Relaxed structures from a DFT study of the reaction SiH2I2(g) → SiH2I* + I* (dissociative adsorption) at two bonded surface atoms (bare Si and bare Si) on otherwise H-covered Si(110)

They can include metastable forms and reference structures, such as a clean host or a free molecule. Learned potentials proposed many of the starting structures, and made any amorphous part.

A slab (H24I2Si61), relaxed in r2SCAN+rVV10 with the first 24 atoms held:
87
Lattice="11.5311 0 0 0 10.8716 0 0 0 27.5" pbc="T T F"
H 0 0.499 6
H 3.844 0.499 6
H 7.687 0.499 6
H 1.922 3.578 6
H 5.766 3.578 6
H 9.609 3.578 6
H 0 5.934 6
H 3.844 5.934 6
H 7.687 5.934 6
H 1.922 9.014 6
H 5.766 9.014 6
H 9.609 9.014 6
Si 0 1.359 7.217
Si 3.844 1.359 7.217
Si 7.687 1.359 7.217
Si 1.922 2.718 7.217
Si 5.766 2.718 7.217
Si 9.609 2.718 7.217
Si 0 6.795 7.217
Si 3.844 6.795 7.217
Si 7.687 6.795 7.217
Si 1.922 8.154 7.217
Si 5.766 8.154 7.217
Si 9.609 8.154 7.217
Si 3.842 0.005 9.14
Si 1.924 4.072 9.129
Si 5.764 4.081 9.13
Si 9.613 4.079 9.131
Si 0.007 5.436 9.132
Si 3.84 5.435 9.127
Si 7.688 5.435 9.129
Si 1.923 9.516 9.131
Si 5.76 9.514 9.131
Si 9.609 9.514 9.128
Si 0 10.87 9.129
Si 7.684 10.867 9.121
Si 0.005 1.355 11.049
Si 7.686 1.356 11.035
Si 1.928 2.713 11.047
Si 5.756 2.706 11.045
Si 9.612 2.711 11.044
Si 3.835 6.803 11.037
Si 7.679 6.798 11.043
Si 9.612 8.144 11.039
Si 3.843 1.34 11.084
Si 0.007 6.798 11.052
Si 1.926 8.176 11.063
Si 5.756 8.157 11.053
Si 7.697 10.827 12.919
Si 0.009 0.004 12.975
Si 1.909 4.06 12.968
Si 5.746 4.115 12.962
Si 9.604 4.072 12.96
Si 3.81 5.445 12.95
Si 7.694 5.437 12.96
Si 11.529 5.432 12.967
Si 1.952 9.541 12.993
Si 5.756 9.502 12.986
Si 9.634 9.498 12.956
Si 3.881 0.056 13.068
Si 5.59 2.405 14.545
Si 7.66 1.336 14.817
Si 11.524 1.385 14.876
Si 1.964 2.672 14.855
Si 9.575 2.702 14.866
Si 0.005 6.8 14.877
Si 3.835 6.799 14.867
Si 7.701 6.795 14.87
Si 5.771 8.126 14.9
Si 9.616 8.144 14.873
Si 1.921 8.152 14.89
Si 3.767 1.162 15.199
H 7.603 0.445 16.011
H 1.885 3.579 16.046
H 11.516 0.505 16.085
H 9.529 3.562 16.089
H 0.004 5.93 16.093
H 3.811 5.881 16.05
H 7.736 5.891 16.06
H 1.916 8.998 16.121
H 5.775 8.99 16.119
H 9.606 9.022 16.083
H 5.893 3.676 16.182
H 3.859 3.451 17.497
Si 5.317 3.642 17.595
I 5.82 5.759 18.688
I 6.349 1.787 18.763

A slab (H24I2Si61), relaxed in r2SCAN+rVV10 with the first 24 atoms held:
87
Lattice="11.5311 0 0 0 10.8716 0 0 0 27.5" pbc="T T F"
H 0 0.499 6
H 3.844 0.499 6
H 7.687 0.499 6
H 1.922 3.578 6
H 5.766 3.578 6
H 9.609 3.578 6
H 0 5.934 6
H 3.844 5.934 6
H 7.687 5.934 6
H 1.922 9.014 6
H 5.766 9.014 6
H 9.609 9.014 6
Si 0 1.359 7.217
Si 3.844 1.359 7.217
Si 7.687 1.359 7.217
Si 1.922 2.718 7.217
Si 5.766 2.718 7.217
Si 9.609 2.718 7.217
Si 0 6.795 7.217
Si 3.844 6.795 7.217
Si 7.687 6.795 7.217
Si 1.922 8.154 7.217
Si 5.766 8.154 7.217
Si 9.609 8.154 7.217
Si 0 0 9.131
Si 3.844 0.004 9.133
Si 1.924 4.074 9.128
Si 5.766 4.08 9.135
Si 9.611 4.079 9.129
Si 0.005 5.433 9.129
Si 3.841 5.435 9.13
Si 7.688 5.435 9.131
Si 1.923 9.516 9.129
Si 5.761 9.514 9.129
Si 9.609 9.514 9.129
Si 7.684 10.87 9.126
Si 0.005 1.364 11.047
Si 7.687 1.361 11.041
Si 1.929 2.72 11.048
Si 9.611 2.717 11.044
Si 0.008 6.79 11.048
Si 3.838 6.797 11.046
Si 7.682 6.795 11.049
Si 9.615 8.141 11.038
Si 5.759 8.152 11.048
Si 3.841 1.347 11.066
Si 5.757 2.714 11.059
Si 1.922 8.164 11.053
Si 9.638 9.504 12.948
Si 7.7 10.826 12.923
Si 0.01 0.012 12.97
Si 3.86 0.048 13.027
Si 1.918 4.056 12.982
Si 5.749 4.108 12.989
Si 9.61 4.078 12.963
Si 0.007 5.43 12.968
Si 3.816 5.447 12.972
Si 7.693 5.437 12.975
Si 1.942 9.539 12.966
Si 5.749 9.515 12.961
Si 5.607 2.416 14.61
Si 7.68 1.333 14.815
Si 0.012 1.386 14.881
Si 1.997 2.656 14.865
Si 9.593 2.702 14.864
Si 0.008 6.806 14.872
Si 3.828 6.832 14.873
Si 7.695 6.829 14.865
Si 1.911 8.176 14.876
Si 5.764 8.158 14.879
Si 9.624 8.156 14.867
Si 3.774 1.113 15.146
H 7.63 0.479 16.043
H 11.518 0.5 16.087
H 1.954 3.558 16.062
H 9.542 3.564 16.086
H 0.009 5.942 16.094
H 3.806 5.963 16.09
H 7.72 5.963 16.088
H 1.898 9.03 16.103
H 5.779 9.022 16.1
H 9.618 9.036 16.078
I 5.885 3.788 17.157
H 5.638 0.592 17.67
Si 5.246 1.763 18.472
I 2.894 1.752 19.034
H 6.03 1.929 19.713

A slab (H24I2Si61), relaxed in r2SCAN+rVV10 with the first 24 atoms held:
87
Lattice="11.5311 0 0 0 10.8716 0 0 0 27.5" pbc="T T F"
H 0 0.499 6
H 3.844 0.499 6
H 7.687 0.499 6
H 1.922 3.578 6
H 5.766 3.578 6
H 9.609 3.578 6
H 0 5.934 6
H 3.844 5.934 6
H 7.687 5.934 6
H 1.922 9.014 6
H 5.766 9.014 6
H 9.609 9.014 6
Si 0 1.359 7.217
Si 3.844 1.359 7.217
Si 7.687 1.359 7.217
Si 1.922 2.718 7.217
Si 5.766 2.718 7.217
Si 9.609 2.718 7.217
Si 0 6.795 7.217
Si 3.844 6.795 7.217
Si 7.687 6.795 7.217
Si 1.922 8.154 7.217
Si 5.766 8.154 7.217
Si 9.609 8.154 7.217
Si 7.686 0.004 9.13
Si 1.925 4.078 9.125
Si 5.766 4.071 9.136
Si 9.608 4.076 9.13
Si -0.001 5.433 9.128
Si 3.848 5.434 9.129
Si 7.686 5.432 9.128
Si 1.921 9.514 9.13
Si 5.768 9.514 9.13
Si 9.605 9.516 9.128
Si -0.001 10.87 9.128
Si 3.844 10.869 9.134
Si 11.529 1.359 11.045
Si 1.922 2.716 11.041
Si 9.606 2.714 11.047
Si 3.849 6.796 11.047
Si 7.689 6.787 11.049
Si 11.524 6.804 11.038
Si 1.924 8.149 11.046
Si 5.771 8.15 11.044
Si 9.603 8.158 11.047
Si 3.852 1.364 11.056
Si 7.681 1.357 11.052
Si 5.77 2.731 11.073
Si 1.913 4.119 12.926
Si 7.689 0.018 12.984
Si 5.76 4.043 13.029
Si 9.604 4.067 12.969
Si 3.862 5.435 12.962
Si 7.676 5.417 12.962
Si 11.509 5.447 12.953
Si 1.909 9.505 12.97
Si 5.791 9.499 12.97
Si 9.601 9.516 12.969
Si 3.851 10.829 12.972
Si 11.527 10.87 12.963
Si 3.97 1.619 14.62
Si 1.918 2.738 14.817
Si 0.006 1.372 14.865
Si 7.608 1.419 14.867
Si 9.59 2.693 14.878
Si 3.847 6.792 14.88
Si 7.703 6.775 14.873
Si 11.522 6.796 14.874
Si 1.919 8.126 14.87
Si 5.784 8.115 14.872
Si 9.605 8.144 14.876
Si 5.811 2.936 15.12
H 1.981 3.586 16.049
H 0.055 0.51 16.088
H 7.65 0.529 16.075
H 9.618 3.579 16.085
H 3.832 5.927 16.1
H 7.711 5.915 16.096
H 11.526 5.915 16.083
H 1.904 9.003 16.086
H 5.81 8.98 16.09
H 9.602 9.012 16.094
I 3.826 0.384 17.108
H 4.03 3.62 17.681
H 6.22 2.415 18.137
Si 4.754 2.457 18.211
I 4.119 2.149 20.567
